Relaxed structures: Pm-3m FeCo(110) on R-3c LaCuO3(10-14)

4 cells of FeCo(110) on 1 of LaCuO3(10-14), with [001] along [1-210]; the film is strained by −3.3% and −3.9% in the plane and +4.0% along its normal. The learned potential PET-MAD placed the film on the substrate, for up to three pairs of terminations. DFT then relaxed up to 6 Å on each side of the interface, with the rest of the substrate held and the rest of the film rigid, and the same atoms of each slab alone.

The interface (24 Co, 10 Cu, 24 Fe, 10 La and 30 O atoms), relaxed in r2SCAN+rVV10:
98
Lattice="5.4696 0 0 0 7.6867 0 0 0 38.4" pbc="T T F"
O 1.741 3.692 6.631
O 3.726 7.533 6.637
Cu 0.138 3.624 7.581
Cu 5.334 7.467 7.581
O 0.215 1.701 7.656
La 2.701 1.687 7.652
La 2.767 5.53 7.654
O 5.262 5.546 7.662
O 4.037 3.493 8.653
O 1.433 7.339 8.658
O 1.268 3.834 9.247
O 4.204 7.678 9.247
O 2.49 1.778 10.315
La 5.467 1.782 10.307
Cu 2.749 3.7 10.338
La 0.003 5.625 10.306
O 2.98 5.619 10.314
Cu 2.72 7.544 10.338
O 4.237 3.536 11.512
O 1.236 7.379 11.513
O 3.974 0.062 11.813
O 1.496 3.905 11.813
O 0.257 1.825 13.036
La 2.735 1.825 13.036
Cu 0 3.746 13.036
La 2.735 5.668 13.036
O 5.212 5.668 13.036
Cu 0 7.59 13.036
O 3.997 3.548 14.346
O 1.472 7.39 14.348
O 4.232 0.101 14.512
O 1.239 3.945 14.515
La 5.426 1.89 15.579
La 0.038 5.735 15.58
Cu 2.727 3.769 15.829
Cu 2.736 7.613 15.829
O 2.38 1.835 15.858
O 3.081 5.682 15.861
O 4.285 3.37 17.248
O 1.167 7.211 17.256
O 3.966 0.159 17.39
O 1.489 4 17.389
La 2.72 1.998 18.319
La 2.732 5.844 18.32
Cu 0.08 0.274 18.567
Cu 5.369 4.119 18.559
O 2.725 0.061 20.04
O 5.452 1.408 20.046
O 2.776 3.9 20.04
O 0.071 5.232 20.046
Fe 1.417 0.802 21.349
Fe 4.071 0.799 21.347
Fe 4.09 4.645 21.345
Fe 1.439 4.641 21.354
Co 0.018 2.709 21.562
Co 0.019 6.55 21.557
Co 2.755 2.716 21.656
Co 2.755 6.56 21.654
Co 0.018 0.809 23.49
Co 2.752 0.811 23.512
Fe 1.374 2.731 23.517
Fe 4.134 2.731 23.517
Co 0.021 4.652 23.491
Co 2.757 4.655 23.513
Fe 1.374 6.574 23.515
Fe 4.135 6.575 23.514
Fe 1.386 0.808 25.542
Fe 4.122 0.808 25.543
Fe 1.387 4.651 25.543
Fe 4.122 4.652 25.543
Co 0.019 2.729 25.558
Co 2.754 2.731 25.553
Co 0.019 6.573 25.557
Co 2.754 6.574 25.552
Co 0.019 0.807 27.588
Co 2.754 0.807 27.588
Fe 1.387 2.729 27.588
Fe 4.122 2.729 27.588
Co 0.019 4.651 27.588
Co 2.754 4.651 27.588
Fe 1.387 6.572 27.588
Fe 4.122 6.572 27.588
Fe 1.387 0.807 29.667
Fe 4.122 0.807 29.667
Co 0.019 2.729 29.667
Co 2.754 2.729 29.667
Fe 1.387 4.651 29.667
Fe 4.122 4.651 29.667
Co 0.019 6.572 29.667
Co 2.754 6.572 29.667
Co 0.019 0.807 31.746
Co 2.754 0.807 31.746
Fe 1.387 2.729 31.746
Fe 4.122 2.729 31.746
Co 0.019 4.651 31.746
Co 2.754 4.651 31.746
Fe 1.387 6.572 31.746
Fe 4.122 6.572 31.746

The slab of R-3c LaCuO3(10-14) alone (10 Cu, 10 La and 30 O atoms), relaxed in r2SCAN+rVV10:
50
Lattice="5.4696 0 0 0 7.6867 0 0 0 25.92" pbc="T T F"
O 1.741 3.692 6.569
O 3.726 7.533 6.575
Cu 0.138 3.624 7.519
Cu 5.334 7.467 7.519
O 0.215 1.701 7.594
La 2.701 1.687 7.59
La 2.767 5.53 7.592
O 5.262 5.546 7.6
O 4.037 3.493 8.591
O 1.433 7.339 8.596
O 1.268 3.834 9.185
O 4.204 7.678 9.185
La 5.467 1.782 10.245
La 0.003 5.625 10.244
O 2.49 1.778 10.253
Cu 2.749 3.7 10.276
O 2.98 5.619 10.252
Cu 2.72 7.544 10.276
O 4.237 3.536 11.45
O 1.236 7.379 11.451
O 3.974 0.062 11.751
O 1.496 3.905 11.751
O 0.257 1.825 12.974
La 2.735 1.825 12.974
Cu 0 3.746 12.974
La 2.735 5.668 12.974
O 5.212 5.668 12.974
Cu 0 7.59 12.974
O 3.94 3.619 14.131
O 1.531 7.46 14.13
O 4.26 0.096 14.494
O 1.21 3.942 14.493
La 0.007 1.874 15.693
O 2.523 1.877 15.669
Cu 2.716 3.797 15.651
O 2.946 5.72 15.675
La 5.461 5.718 15.691
Cu 2.753 7.641 15.651
O 4.206 3.687 16.741
O 1.261 7.533 16.739
O 4.02 0.134 17.333
O 1.448 3.974 17.333
O 0.185 1.937 18.297
La 2.701 1.958 18.337
La 2.767 5.8 18.334
O 5.284 5.781 18.293
Cu 0.126 0.018 18.414
Cu 5.341 3.861 18.413
O 3.759 3.807 19.36
O 1.708 7.649 19.359

The strained slab of Pm-3m FeCo(110) alone (24 Co and 24 Fe atoms), relaxed in r2SCAN+rVV10:
48
Lattice="5.4696 0 0 0 7.6867 0 0 0 24" pbc="T T F"
Fe 1.326 0.746 6.875
Fe 4.061 0.746 6.875
Fe 1.326 4.59 6.875
Fe 4.061 4.59 6.875
Co 2.694 2.668 7.034
Co 5.428 2.668 7.034
Co 2.694 6.511 7.034
Co 5.428 6.511 7.034
Co 2.694 0.746 8.965
Co 5.428 0.746 8.965
Fe 1.326 2.668 8.953
Fe 4.061 2.668 8.953
Co 2.694 4.59 8.965
Co 5.428 4.59 8.965
Fe 1.326 6.511 8.953
Fe 4.061 6.511 8.953
Fe 1.326 0.746 11.001
Fe 4.061 0.746 11.001
Co 2.694 2.668 11.005
Co 5.428 2.668 11.005
Fe 1.326 4.59 11.001
Fe 4.061 4.59 11.001
Co 2.694 6.511 11.005
Co 5.428 6.511 11.005
Co 2.694 0.746 13.039
Co 5.428 0.746 13.039
Fe 1.326 2.668 13.039
Fe 4.061 2.668 13.039
Co 2.694 4.59 13.039
Co 5.428 4.59 13.039
Fe 1.326 6.511 13.039
Fe 4.061 6.511 13.039
Fe 1.326 0.746 15.118
Fe 4.061 0.746 15.118
Co 2.694 2.668 15.118
Co 5.428 2.668 15.118
Fe 1.326 4.59 15.118
Fe 4.061 4.59 15.118
Co 2.694 6.511 15.118
Co 5.428 6.511 15.118
Co 2.694 0.746 17.197
Co 5.428 0.746 17.197
Fe 1.326 2.668 17.197
Fe 4.061 2.668 17.197
Co 2.694 4.59 17.197
Co 5.428 4.59 17.197
Fe 1.326 6.511 17.197
Fe 4.061 6.511 17.197

The interface (24 Co, 10 Cu, 24 Fe, 10 La and 30 O atoms), relaxed in r2SCAN+rVV10:
98
Lattice="5.4696 0 0 0 7.6867 0 0 0 38.4" pbc="T T F"
O 4.43 3.675 6.62
O 4.425 7.635 6.665
Cu 2.828 3.725 7.601
Cu 2.809 7.594 7.601
O 2.447 1.822 7.662
La 5.385 1.808 7.723
La 5.31 5.649 7.657
O 2.877 5.662 7.721
O 1.282 7.429 8.707
O 1.38 3.905 8.834
O 4.1 3.575 9.157
O 4.008 0.065 9.255
La 2.696 5.646 10.284
O 5.239 5.677 10.318
O 0.277 1.839 10.377
La 2.727 1.82 10.356
Cu 0 3.753 10.377
Cu 0.023 7.599 10.355
O 1.502 7.401 11.528
O 4.006 3.593 11.659
O 4.231 0.11 11.82
O 1.239 3.954 11.82
La 0 1.873 13.043
O 2.478 1.873 13.043
Cu 2.735 3.795 13.043
La 0 5.716 13.043
O 2.992 5.716 13.043
Cu 2.735 7.638 13.043
O 4.168 3.595 14.374
O 1.258 7.435 14.362
O 3.973 0.152 14.522
O 1.468 4.001 14.537
La 2.771 1.931 15.596
La 2.688 5.772 15.59
Cu 5.463 7.661 15.845
O 0.349 1.89 15.881
Cu 5.462 3.814 15.851
O 5.108 5.722 15.885
O 3.921 3.423 17.257
O 1.56 7.258 17.263
O 4.237 0.212 17.403
O 1.242 4.045 17.436
La 0.011 2.053 18.347
La 0.001 5.897 18.345
Cu 2.647 0.324 18.575
Cu 2.836 4.16 18.584
O 0.008 0.108 20.068
O 2.759 1.431 20.073
O 5.428 3.952 20.069
O 2.681 5.283 20.072
Fe 1.323 0.844 21.378
Fe 4.135 0.841 21.378
Fe 1.304 4.684 21.378
Fe 4.116 4.688 21.377
Co 2.719 2.751 21.587
Co 2.719 6.595 21.59
Co 5.454 2.761 21.681
Co 5.454 6.604 21.682
Co 2.719 0.851 23.521
Co 5.457 0.854 23.542
Fe 1.364 2.775 23.543
Fe 4.074 2.772 23.543
Co 2.718 4.695 23.521
Co 5.45 4.697 23.542
Fe 1.363 6.615 23.544
Fe 4.074 6.618 23.544
Fe 1.351 0.848 25.572
Fe 4.086 0.846 25.571
Co 2.719 2.768 25.585
Co 5.452 2.77 25.581
Fe 1.351 4.689 25.571
Fe 4.085 4.691 25.571
Co 2.717 6.612 25.585
Co 5.454 6.613 25.581
Co 2.718 0.849 27.615
Co 5.453 0.849 27.615
Fe 1.35 2.771 27.615
Fe 4.085 2.771 27.615
Co 2.718 4.693 27.615
Co 5.453 4.693 27.615
Fe 1.35 6.614 27.615
Fe 4.085 6.614 27.615
Fe 1.35 0.849 29.694
Fe 4.085 0.849 29.694
Co 2.718 2.771 29.694
Co 5.453 2.771 29.694
Fe 1.35 4.693 29.694
Fe 4.085 4.693 29.694
Co 2.718 6.614 29.694
Co 5.453 6.614 29.694
Co 2.718 0.849 31.773
Co 5.453 0.849 31.773
Fe 1.35 2.771 31.773
Fe 4.085 2.771 31.773
Co 2.718 4.693 31.773
Co 5.453 4.693 31.773
Fe 1.35 6.614 31.773
Fe 4.085 6.614 31.773

The slab of R-3c LaCuO3(10-14) alone (10 Cu, 10 La and 30 O atoms), relaxed in r2SCAN+rVV10:
50
Lattice="5.4696 0 0 0 7.6867 0 0 0 25.92" pbc="T T F"
O 4.43 3.675 6.553
O 4.425 7.635 6.598
Cu 2.828 3.725 7.534
Cu 2.809 7.594 7.534
O 2.447 1.822 7.594
La 5.31 5.649 7.59
La 5.385 1.808 7.656
O 2.877 5.662 7.654
O 1.282 7.429 8.639
O 1.38 3.905 8.767
O 4.1 3.575 9.09
O 4.008 0.065 9.188
La 2.696 5.646 10.216
O 0.277 1.839 10.31
La 2.727 1.82 10.289
Cu 0 3.753 10.31
O 5.239 5.677 10.251
Cu 0.023 7.599 10.288
O 1.502 7.401 11.461
O 4.006 3.593 11.591
O 4.231 0.11 11.753
O 1.239 3.954 11.753
La 0 1.873 12.976
O 2.478 1.873 12.976
Cu 2.735 3.795 12.976
La 0 5.716 12.976
O 2.992 5.716 12.976
Cu 2.735 7.638 12.976
O 1.197 7.508 14.143
O 4.212 3.659 14.156
O 3.944 0.15 14.494
O 1.505 4.007 14.502
Cu 5.453 0.006 15.657
O 0.223 1.948 15.68
La 2.733 1.937 15.7
Cu 0.016 3.851 15.66
La 2.744 5.759 15.699
O 5.252 5.758 15.687
O 4.015 3.733 16.753
O 1.477 7.583 16.752
O 4.2 0.192 17.337
O 1.31 4.033 17.366
La 0.041 2.025 18.345
O 2.564 1.998 18.309
O 2.942 5.835 18.31
La 5.447 5.849 18.348
Cu 2.617 0.074 18.408
Cu 2.87 3.921 18.448
O 1.049 0.02 19.363
O 4.468 3.864 19.379
